Relaxed surfaces of In2SnTe (I-42d)

Miller indices refer to the conventional cell with roughly a = 6.5 Å, c = 13.1 Å. A slab's termination, or an adsorbate's site, needn't be the most stable one. Unless it was free, the lattice is the bulk crystal's, which may come from another functional.

A (110) slab (12 In, 6 Sn and 6 Te atoms), relaxed in r2SCAN+rVV10:
24
Lattice="8.1158 0 0 -2.8045 7.6159 0 0 0 26.1331" pbc="T T F"
Sn -1.279 3.548 6.642
Te 4.061 0.079 7.283
In -1.118 6.162 7.772
In 4.391 2.914 7.911
In -0.106 3.025 9.214
Te 8.053 0.065 9.528
Sn 2.51 3.9 9.709
In 2.492 6.688 9.696
Te 6.585 3.867 11.73
Sn 3.999 0.086 11.946
In 3.797 2.87 11.966
In -1.445 6.785 11.972
Sn 8.057 0.086 14.188
In -0.261 2.87 14.167
In 2.613 6.785 14.161
Te 2.527 3.867 14.403
Sn 6.568 3.9 16.424
In -1.566 6.688 16.437
Te 3.995 0.065 16.605
In 3.952 3.025 16.919
In 0.333 2.914 18.222
In 2.94 6.162 18.362
Te 0.004 0.079 18.85
Sn 2.779 3.548 19.491

A (102) slab (20 In, 10 Sn and 10 Te atoms), relaxed in r2SCAN+rVV10:
40
Lattice="6.5655 0 0 0 18.6997 0 0 0 23.877" pbc="T T F"
Sn 3.552 7.02 6.647
Sn 3.516 11.76 6.638
Te 3.288 2.303 7.301
Te 3.268 16.394 7.251
In 2.198 9.423 7.563
In 2.09 4.908 7.82
In 1.93 13.8 7.775
In 1.839 18.664 8.073
In 4.707 11.741 9.237
In 4.587 7.079 9.314
Te 6.474 9.362 9.464
Te 6.416 4.689 9.646
Sn 6.393 13.955 9.581
In 4.883 16.291 9.655
In 4.75 2.311 9.817
Sn 6.281 18.694 9.824
Sn 3.189 7.05 11.749
Te 3.148 11.736 11.837
In 1.674 4.707 11.938
In 1.513 9.29 11.898
In 1.329 14.057 11.938
In 1.513 0.124 11.979
Te 3.148 16.378 12.04
Sn 3.189 2.364 12.128
In 4.75 7.103 14.06
Sn 6.281 9.421 14.053
Te 6.416 4.726 14.231
In 4.883 11.823 14.222
Sn 6.393 14.159 14.296
Te 6.474 0.052 14.413
In 4.587 2.335 14.563
In 4.707 16.373 14.64
In 1.839 9.45 15.804
In 2.09 4.506 16.057
In 1.93 14.314 16.102
In 2.198 18.691 16.314
Te 3.288 7.111 16.576
Te 3.268 11.72 16.626
Sn 3.552 2.394 17.23
Sn 3.516 16.354 17.239

A (211) slab (16 In, 8 Sn and 8 Te atoms), relaxed in r2SCAN+rVV10 with the first 12 atoms held:
32
Lattice="8.1158 0 0 0.1488 12.3311 0 0 0 25.3354" pbc="T T F"
Te 1.402 2.654 10.754
In 6.772 3.572 11.228
Te 0.149 10.583 11.471
In 5.518 11.571 11.772
Sn 6.862 6.182 12.188
In 4.223 7.028 12.431
Sn 5.46 1.78 12.905
In 2.821 2.556 13.321
Te 4.207 9.709 13.621
In 1.46 10.627 14.095
Te 2.804 5.308 14.338
In 8.174 6.296 14.639
Sn 8.107 11.526 6.907
Te 7.172 8.823 7.76
In 5.835 0.641 8.113
Te 5.715 3.492 8.468
In 4.535 9.03 8.757
Sn 3.955 11.63 9.425
In 1.243 12.293 9.4
In 3.295 4.463 9.561
Sn 2.801 7.186 9.969
In 8.166 7.889 10.334
Sn 1.466 0.916 15.178
In 6.931 1.78 15.295
Sn 8.055 8.902 15.734
In 5.331 9.546 16.406
Te 7.117 4.389 16.512
In 3.518 2.08 16.798
In 4.303 4.999 16.946
Te 5.534 0.073 17.248
In 2.031 8.267 17.425
Sn 4.487 7.54 18.463

A (111) slab (20 In, 10 Sn and 10 Te atoms), relaxed in r2SCAN+rVV10 with the first 16 atoms held:
40
Lattice="9.2851 0 0 -4.6425 14.0999 0 0 0 24.8394" pbc="T T F"
In 2.228 6.274 10.458
In 7.057 6.212 10.634
Sn 0 7.814 11.094
Te 4.643 7.814 11.094
In 4.736 2.366 11.554
In -0.093 2.305 11.73
Te 2.321 3.907 12.19
Sn 6.964 3.907 12.19
In -2.415 12.559 12.65
In 2.415 12.498 12.826
Sn 0 0 13.286
Te 4.643 0 13.286
In 0.093 8.652 13.745
In 4.549 8.591 13.922
Te -2.321 10.193 14.382
Sn 2.321 10.193 14.382
Sn 2.489 6.172 7.577
In 2.506 13.819 7.665
Te 6.887 5.555 7.859
In 4.321 4.081 8.099
In 0.27 4.459 8.068
In 4.281 9.857 8.747
Sn 5.004 1.485 8.864
Te 0.052 1.686 8.921
In 2.572 0.154 9.139
Sn -2.815 11.659 9.947
Te 2.226 11.822 10.04
In -0.291 10.427 10.073
In 7.317 4.558 14.915
In 2.39 4.841 14.961
Sn 4.946 6.056 15.017
Te 0.098 6.387 15.663
In -0.149 0.81 15.989
Sn 2.262 2.22 16
In 4.694 0.736 16.152
In 2.047 11.618 16.736
In -2.1 11.874 16.747
Te 6.972 2.443 16.808
Te 4.584 12.644 17.725
Sn 0.066 12.896 18.291
